Relaxed point defects in IrN2 (P21/c)

Each is one defect in a periodic cell, named by the atoms that it adds and removes. Nearby atoms may have rearranged, and its site needn't be the most stable one. Unless it was free, the lattice is the bulk crystal's, which may come from another functional.

One interstitial Cu atom (CuIr24N48), relaxed in r2SCAN with the lattice free:
73
Lattice="-6.3829 -4.8985 4.655 -6.3932 4.9327 4.6769 10.9428 -0.0531 -18.7274" pbc="T T T"
N 9.748 -0.501 -17.761
N 8.844 0.396 -17.133
Ir 8.612 -0.032 -15.107
N 5.888 -2.059 -13.341
N 3.362 -0.499 -13.144
Ir 5.358 -0.027 -13.041
Ir 3.009 -2.468 -12.772
N 5.009 -2.958 -12.663
Ir 2.991 2.424 -12.721
N 5.017 1.951 -12.647
N 2.459 0.394 -12.474
N 5.14 -0.459 -10.999
N 2.603 -1.998 -10.815
N 2.567 2.917 -10.794
Ir 2.24 -0.027 -10.434
N 4.243 0.439 -10.341
N 1.714 -2.899 -10.156
N 1.68 2.013 -10.141
N -0.473 -2.04 -8.636
N 1.836 -0.487 -8.47
Ir 3.837 -0.025 -8.368
Ir -1.011 0 -8.332
Ir 1.492 -2.46 -8.108
Ir 1.442 2.442 -8.084
N 0.938 -4.498 -7.818
N 0.942 0.413 -7.801
N -1.256 -0.432 -6.304
N 1.099 -1.979 -6.171
Ir -1.793 -2.479 -6.052
N 1.049 2.909 -6.108
Ir -1.79 2.45 -6.031
Ir 0.723 -0.008 -5.754
N -2.162 0.479 -5.669
N 0.205 -2.914 -5.565
N 2.722 0.457 -5.623
N 0.158 2.011 -5.441
N -2.158 -2.08 -4.102
N -1.997 2.887 -3.977
N -4.579 -0.465 -3.806
N 0.349 -0.496 -3.817
Ir -2.601 0.063 -3.721
Ir 0.118 -2.563 -3.614
N -3.011 -2.993 -3.405
Ir -0.029 2.439 -3.4
N -2.901 2.007 -3.321
N -0.565 0.418 -3.118
Cu -1.507 -1.666 -2.427
N -2.818 -0.339 -1.585
N -2.76 4.514 -1.628
Ir -3.388 -2.473 -1.259
Ir -3.307 2.483 -1.334
Ir -5.666 -0.005 -1.098
Ir -0.763 0.061 -0.954
N -3.692 0.532 -0.94
N -1.334 2.062 -0.759
N -3.527 -2.04 0.738
N -3.49 2.895 0.71
N -6.053 -0.509 0.873
Ir -4.061 0.004 1.015
N -4.426 -2.944 1.39
N -4.381 1.982 1.379
N -6.931 0.407 1.508
N -4.289 -0.414 3.06
N -6.824 -1.952 3.219
Ir -4.828 -2.444 3.343
Ir -4.811 2.467 3.373
N -6.729 2.94 3.536
Ir -7.172 0.016 3.613
N -5.172 0.491 3.723
N -7.67 2.002 4.054
Ir -10.448 0.024 5.673
N -10.676 -0.393 7.731
N -11.547 0.519 8.417
